Relaxed structures from a DFT study of the (33-65)[1-100] symmetric tilt grain boundary in hcp Ru

They can include metastable forms and reference structures, such as a clean host or a free molecule. Learned potentials proposed many of the starting structures, and made any amorphous part.

The cleaved cell (Ru116, net moment 2.2 μB), relaxed in r2SCAN under constraints:
116
Lattice="4.6836 0 0 -2.3418 14.464 0 0 0 36.6199" pbc="T T F"
Ru 0.802 13.41 6.901
Ru 1.578 10.949 7.109
Ru 0.811 8.515 7.271
Ru 1.536 6.023 7.414
Ru 0.81 3.449 7.609
Ru 1.588 0.919 7.789
Ru -1.514 12.877 7.953
Ru -0.784 10.366 8.144
Ru 3.14 7.874 8.296
Ru -0.779 5.374 8.445
Ru 3.159 2.835 8.643
Ru 3.936 0.277 8.876
Ru 0.791 12.213 9.159
Ru 1.596 9.713 9.373
Ru 0.766 7.216 9.509
Ru 1.594 4.716 9.64
Ru 0.773 2.184 9.871
Ru -0.769 14.116 10.116
Ru -1.533 11.59 10.37
Ru -0.772 9.101 10.554
Ru 3.139 6.613 10.677
Ru 3.909 4.098 10.81
Ru 3.139 1.554 11.039
Ru 1.581 13.463 11.325
Ru 0.796 10.943 11.585
Ru 1.586 8.463 11.758
Ru 0.782 5.979 11.865
Ru 1.576 3.485 11.983
Ru 0.793 0.932 12.258
Ru -0.759 12.804 12.559
Ru -1.544 10.297 12.831
Ru -0.76 7.816 12.941
Ru 3.129 5.351 13.026
Ru 3.925 2.854 13.174
Ru 3.139 0.256 13.446
Ru 1.577 12.167 13.769
Ru 0.783 9.692 14.042
Ru 1.587 7.218 14.13
Ru 0.784 4.735 14.194
Ru 1.596 2.229 14.312
Ru -1.544 14.045 14.634
Ru -0.774 11.562 15.085
Ru -0.745 6.589 15.334
Ru 3.097 9.091 15.308
Ru 3.118 4.104 15.397
Ru 3.957 1.588 15.481
Ru 0.824 13.434 15.852
Ru 1.588 5.93 16.443
Ru 0.757 8.438 16.417
Ru 1.583 10.98 16.394
Ru 1.638 0.936 16.53
Ru 0.783 3.44 16.478
Ru -1.415 12.887 17.316
Ru 3.114 2.791 17.718
Ru -0.754 5.269 17.7
Ru 3.096 7.764 17.691
Ru -0.779 10.306 17.683
Ru 3.98 0.362 17.762
Ru 1.549 0.957 18.877
Ru 0.771 3.476 18.931
Ru 1.572 5.976 18.953
Ru 0.754 8.488 18.976
Ru 1.57 11.073 18.99
Ru 0.733 13.502 19.618
Ru 3.922 1.663 19.96
Ru 3.099 4.155 20.016
Ru 3.076 9.161 20.048
Ru -0.759 6.647 20.056
Ru -0.841 11.625 20.277
Ru -1.608 14.137 20.831
Ru 1.564 2.291 21.104
Ru 0.764 4.799 21.208
Ru 1.57 7.293 21.259
Ru 0.761 9.778 21.333
Ru 1.547 12.245 21.669
Ru 3.09 0.333 21.997
Ru 3.892 2.926 22.249
Ru 3.106 5.426 22.364
Ru -0.779 7.889 22.443
Ru -1.564 10.379 22.548
Ru -0.79 12.872 22.872
Ru 0.751 0.993 23.168
Ru 1.554 3.555 23.425
Ru 0.757 6.032 23.562
Ru 1.566 8.507 23.633
Ru 0.778 11.016 23.838
Ru 1.545 13.528 24.098
Ru 3.105 1.615 24.361
Ru 3.887 4.148 24.573
Ru 3.106 6.656 24.705
Ru -0.788 9.146 24.831
Ru -1.571 11.635 25.035
Ru -0.792 14.171 25.3
Ru 0.765 2.254 25.574
Ru 1.542 4.8 25.777
Ru 0.77 7.308 25.911
Ru 1.55 9.791 26.058
Ru 0.782 12.289 26.261
Ru 3.883 0.357 26.516
Ru 3.085 2.892 26.727
Ru -0.775 5.408 26.938
Ru 3.086 7.905 27.077
Ru -0.773 10.404 27.233
Ru -1.581 12.912 27.462
Ru 1.568 0.985 27.748
Ru 0.783 3.541 27.954
Ru 1.535 6.067 28.141
Ru 0.777 8.56 28.297
Ru 1.53 11.053 28.47
Ru 0.8 13.578 28.672
Ru 3.905 1.631 28.83
Ru 3.125 4.154 28.986
Ru -0.83 6.708 29.172
Ru 3.131 9.195 29.326
Ru -0.791 11.637 29.499
Ru -1.571 14.106 29.719

The cleaved cell (Ru116, net moment 2.6 μB), relaxed in r2SCAN under constraints:
116
Lattice="4.6836 0 0 -2.3418 14.464 0 0 0 36.6199" pbc="T T F"
Ru 0.823 13.418 6.792
Ru 1.563 10.972 7.003
Ru 0.812 8.523 7.176
Ru 1.549 6.057 7.321
Ru 1.58 0.831 7.679
Ru -1.517 12.839 7.842
Ru -0.785 10.349 8.018
Ru 3.141 7.864 8.175
Ru -0.773 5.38 8.385
Ru 3.135 2.824 8.574
Ru 3.939 0.274 8.783
Ru 0.787 12.206 9.058
Ru 1.6 9.707 9.269
Ru 0.768 7.22 9.413
Ru 1.58 4.742 9.508
Ru 0.779 2.199 9.718
Ru -0.769 14.112 9.993
Ru -1.537 11.585 10.26
Ru -0.772 9.095 10.434
Ru 3.135 6.599 10.553
Ru 3.924 4.09 10.689
Ru 3.141 1.557 10.916
Ru 1.582 13.46 11.217
Ru 0.795 10.938 11.469
Ru 1.585 8.462 11.645
Ru 0.784 5.978 11.748
Ru 1.576 3.485 11.862
Ru 0.793 0.932 12.138
Ru -0.759 12.804 12.439
Ru -1.544 10.297 12.711
Ru -0.76 7.816 12.821
Ru 3.129 5.351 12.906
Ru 3.925 2.854 13.053
Ru 3.139 0.256 13.326
Ru 1.577 12.167 13.648
Ru 0.783 9.692 13.922
Ru 1.587 7.218 14.01
Ru 0.784 4.735 14.074
Ru 1.596 2.229 14.192
Ru -1.544 14.045 14.514
Ru -0.774 11.562 14.965
Ru -0.745 6.589 15.213
Ru 3.097 9.091 15.188
Ru 3.118 4.104 15.277
Ru 3.957 1.588 15.361
Ru 0.824 13.434 15.732
Ru 1.588 5.93 16.323
Ru 0.757 8.438 16.296
Ru 1.583 10.98 16.274
Ru 1.638 0.936 16.41
Ru 0.783 3.44 16.357
Ru -1.415 12.887 17.195
Ru 3.98 0.362 17.642
Ru 3.114 2.791 17.598
Ru -0.754 5.269 17.579
Ru 3.096 7.764 17.57
Ru -0.779 10.306 17.563
Ru 1.549 0.957 18.757
Ru 0.771 3.476 18.81
Ru 1.572 5.976 18.832
Ru 0.754 8.488 18.856
Ru 1.57 11.073 18.87
Ru 0.733 13.502 19.497
Ru 3.922 1.663 19.839
Ru 3.099 4.155 19.896
Ru -0.759 6.647 19.936
Ru 3.076 9.161 19.928
Ru -0.841 11.625 20.157
Ru -1.608 14.137 20.711
Ru 1.564 2.291 20.984
Ru 0.764 4.799 21.087
Ru 1.57 7.293 21.139
Ru 0.761 9.778 21.212
Ru 1.547 12.245 21.549
Ru 3.09 0.333 21.876
Ru 3.892 2.926 22.129
Ru 3.106 5.426 22.243
Ru -0.779 7.889 22.323
Ru -1.564 10.379 22.428
Ru -0.79 12.872 22.752
Ru 0.751 0.993 23.048
Ru 1.554 3.555 23.305
Ru 0.757 6.032 23.442
Ru 1.566 8.507 23.512
Ru 0.779 11.014 23.718
Ru 1.544 13.533 23.98
Ru 3.102 1.623 24.246
Ru 3.884 4.152 24.457
Ru 3.111 6.663 24.584
Ru -0.787 9.145 24.715
Ru -1.574 11.63 24.915
Ru -0.793 14.159 25.159
Ru 0.756 2.251 25.444
Ru 1.547 4.796 25.656
Ru 0.771 7.307 25.797
Ru 1.55 9.794 25.945
Ru 0.777 12.291 26.144
Ru 3.874 0.35 26.385
Ru 3.109 2.9 26.635
Ru -0.777 5.426 26.799
Ru 3.089 7.913 26.965
Ru -0.767 10.4 27.12
Ru -1.589 12.911 27.322
Ru 1.559 0.97 27.583
Ru 0.745 3.525 27.864
Ru 1.533 6.075 28.017
Ru 0.78 8.569 28.186
Ru 1.534 11.051 28.354
Ru 0.794 13.561 28.557
Ru 3.861 1.637 28.789
Ru 3.087 4.171 28.928
Ru -0.816 6.692 29.047
Ru 3.141 9.209 29.215
Ru -0.807 11.68 29.387
Ru -1.575 14.136 29.594
Ru 1.549 2.168 29.828
